Relaxed structures: Fm-3m TiN(100) on P63/mmc Be(0001)

6 cells of TiN(100) on 12 of Be(0001), with [01-3] along [11-20]; the film is strained by +2.9% and −3.9% in the plane and +0.5% along its normal. The learned potential PET-MAD placed the film on the substrate, for up to three pairs of terminations. DFT then relaxed up to 6 Å on each side of the interface, with the rest of the substrate held and the rest of the film rigid, and the same atoms of each slab alone.

The interface (72 Be, 36 N and 36 Ti atoms), relaxed in r2SCAN+rVV10:
144
Lattice="-6.7842 0 0 2.2614 -7.8338 0 0 0 35.84" pbc="T T F"
Be -4.524 -6.527 6.83
Be -2.262 -6.527 6.83
Be -0.001 -6.527 6.83
Be -3.393 -4.569 6.83
Be -1.132 -4.569 6.83
Be 1.13 -4.569 6.83
Be -4.524 -2.611 6.83
Be -2.262 -2.611 6.83
Be -0.001 -2.611 6.83
Be -5.654 -0.652 6.83
Be -3.393 -0.652 6.83
Be -1.132 -0.652 6.83
Be -3.392 -7.178 8.66
Be -1.131 -7.178 8.66
Be 1.131 -7.178 8.66
Be -4.523 -5.219 8.66
Be -2.261 -5.219 8.66
Be 0 -5.219 8.66
Be -5.654 -3.261 8.66
Be -3.392 -3.261 8.66
Be -1.131 -3.261 8.66
Be -4.523 -1.302 8.66
Be -2.261 -1.302 8.66
Be 0 -1.302 8.66
Be -4.52 -6.527 10.446
Be -2.259 -6.527 10.446
Be 0.003 -6.527 10.446
Be -3.389 -4.568 10.446
Be -1.128 -4.568 10.446
Be 1.134 -4.568 10.446
Be -4.52 -2.61 10.446
Be -2.259 -2.61 10.446
Be 0.003 -2.61 10.446
Be -5.651 -0.651 10.446
Be -3.389 -0.651 10.446
Be -1.128 -0.651 10.446
Be -1.131 -7.184 12.24
Be 1.134 -7.18 12.248
Be -4.516 -5.229 12.23
Be -2.272 -5.216 12.237
Be -1.131 -3.264 12.209
Be -4.513 -1.303 12.235
Be -0.002 -1.307 12.22
Be -3.398 -7.181 12.251
Be 0.006 -5.236 12.283
Be -5.643 -3.262 12.28
Be -3.389 -3.273 12.251
Be -2.263 -1.305 12.294
Be -2.243 -6.527 14.024
Be -1.128 -4.565 14.009
Be 0.004 -2.615 14.009
Be -5.622 -0.67 14.012
Be -4.536 -6.52 14.109
Be 0.007 -6.523 14.071
Be -3.409 -4.533 14.097
Be 1.118 -4.548 14.052
Be -4.507 -2.606 14.063
Be -2.258 -2.598 14.076
Be -3.372 -0.661 14.079
Be -1.143 -0.654 14.06
Be 0.071 -1.297 15.736
Be -3.366 -7.193 15.842
Be -2.272 -5.259 15.797
Be -1.036 -3.34 15.763
Be -1.103 -7.212 15.876
Be 1.128 -7.186 15.912
Be -4.531 -5.214 15.872
Be -3.391 -3.271 15.934
Be -4.486 -1.323 15.888
Be -1.992 -1.427 16.607
Be -0.194 -5.337 16.666
Be -5.691 -3.07 16.672
Ti -6.329 -0.816 18.166
Ti -2.611 -6.125 18.262
Ti -1.19 -3.503 18.268
Ti 0.011 -7.392 18.402
N -0.469 -5.415 18.396
N -5.801 -2.849 18.395
Ti -3.774 -2.172 18.416
N -1.704 -1.516 18.365
N -4.658 -6.76 18.494
Ti -5.123 -4.811 18.463
N -3.15 -4.137 18.478
N -4.315 -0.221 18.476
N 0.032 -7.398 20.49
Ti -4.678 -6.776 20.528
N -2.589 -6.092 20.496
Ti -0.512 -5.426 20.491
N -5.225 -4.789 20.509
Ti -3.145 -4.141 20.534
N -1.091 -3.479 20.458
Ti -5.83 -2.819 20.489
N -3.737 -2.176 20.5
Ti -1.652 -1.523 20.496
N -6.377 -0.881 20.474
Ti -4.31 -0.211 20.52
Ti 0.029 -7.402 22.604
Ti -2.602 -6.096 22.629
N -0.529 -5.439 22.647
Ti -5.229 -4.787 22.605
Ti -1.096 -3.482 22.605
N -5.81 -2.83 22.646
Ti -3.736 -2.175 22.607
N -1.657 -1.526 22.646
Ti -6.374 -0.874 22.626
N -4.674 -6.75 22.664
N -3.163 -4.134 22.667
N -4.303 -0.221 22.663
N 0.038 -7.401 24.75
Ti -4.676 -6.747 24.781
N -2.6 -6.095 24.75
Ti -0.53 -5.441 24.781
N -5.239 -4.79 24.75
Ti -3.168 -4.136 24.781
N -1.093 -3.484 24.75
Ti -5.807 -2.83 24.781
N -3.731 -2.178 24.75
Ti -1.661 -1.524 24.781
N -6.369 -0.873 24.75
Ti -4.299 -0.219 24.781
Ti 0.038 -7.4 26.865
N -4.671 -6.748 26.887
Ti -2.6 -6.095 26.865
N -0.526 -5.442 26.887
Ti -5.238 -4.789 26.865
N -3.164 -4.137 26.887
Ti -1.093 -3.484 26.865
N -5.802 -2.831 26.887
Ti -3.731 -2.178 26.865
N -1.656 -1.526 26.887
Ti -6.369 -0.872 26.865
N -4.295 -0.22 26.887
Ti -4.672 -6.748 28.873
Ti -0.526 -5.442 28.873
Ti -3.164 -4.136 28.873
Ti -5.803 -2.831 28.873
Ti -1.657 -1.525 28.873
Ti -4.295 -0.22 28.873
N 0.041 -7.399 29.066
N -2.597 -6.093 29.066
N -5.235 -4.788 29.066
N -1.09 -3.482 29.066
N -3.728 -2.176 29.066
N -6.366 -0.871 29.066

The strained slab of Fm-3m TiN(100) alone (36 N and 36 Ti atoms), relaxed in r2SCAN+rVV10:
72
Lattice="-6.7842 0 0 2.2614 -7.8338 0 0 0 24" pbc="T T F"
N -4.669 -6.75 6.639
N -0.523 -5.444 6.639
N -3.161 -4.139 6.639
N -5.799 -2.833 6.639
N -1.654 -1.527 6.639
N -4.292 -0.222 6.639
Ti 0.043 -7.403 6.814
Ti -2.596 -6.097 6.814
Ti -5.234 -4.791 6.814
Ti -1.088 -3.486 6.814
Ti -3.727 -2.18 6.814
Ti -6.365 -0.875 6.814
N 0.043 -7.403 8.801
Ti -4.668 -6.75 8.834
N -2.595 -6.097 8.801
Ti -0.522 -5.444 8.834
N -5.234 -4.791 8.801
Ti -3.16 -4.138 8.834
N -1.088 -3.486 8.801
Ti -5.799 -2.833 8.834
N -3.726 -2.18 8.801
Ti -1.653 -1.527 8.834
N -6.364 -0.874 8.801
Ti -4.291 -0.221 8.834
Ti 0.043 -7.403 10.893
Ti -2.595 -6.097 10.893
Ti -5.233 -4.792 10.893
Ti -1.087 -3.486 10.893
Ti -3.726 -2.18 10.893
Ti -6.364 -0.875 10.893
N -4.668 -6.75 10.96
N -0.522 -5.444 10.96
N -3.161 -4.139 10.96
N -5.799 -2.833 10.96
N -1.653 -1.528 10.96
N -4.291 -0.222 10.96
N 0.045 -7.403 13.046
N -2.594 -6.097 13.046
N -5.232 -4.792 13.046
N -1.086 -3.486 13.046
N -3.724 -2.18 13.046
N -6.362 -0.875 13.046
Ti -4.669 -6.749 13.076
Ti -0.523 -5.444 13.076
Ti -3.162 -4.138 13.076
Ti -5.8 -2.832 13.076
Ti -1.654 -1.527 13.076
Ti -4.292 -0.221 13.076
Ti 0.045 -7.403 15.161
N -4.665 -6.75 15.182
Ti -2.593 -6.097 15.161
N -0.519 -5.445 15.182
Ti -5.232 -4.791 15.161
N -3.157 -4.139 15.182
Ti -1.086 -3.486 15.161
N -5.796 -2.833 15.182
Ti -3.724 -2.18 15.161
N -1.65 -1.528 15.182
Ti -6.362 -0.874 15.161
N -4.288 -0.222 15.182
Ti -4.665 -6.75 17.169
Ti -0.519 -5.444 17.169
Ti -3.158 -4.139 17.169
Ti -5.796 -2.833 17.169
Ti -1.65 -1.527 17.169
Ti -4.288 -0.222 17.169
N 0.048 -7.401 17.361
N -2.59 -6.095 17.361
N -5.229 -4.79 17.361
N -1.083 -3.484 17.361
N -3.721 -2.179 17.361
N -6.36 -0.873 17.361
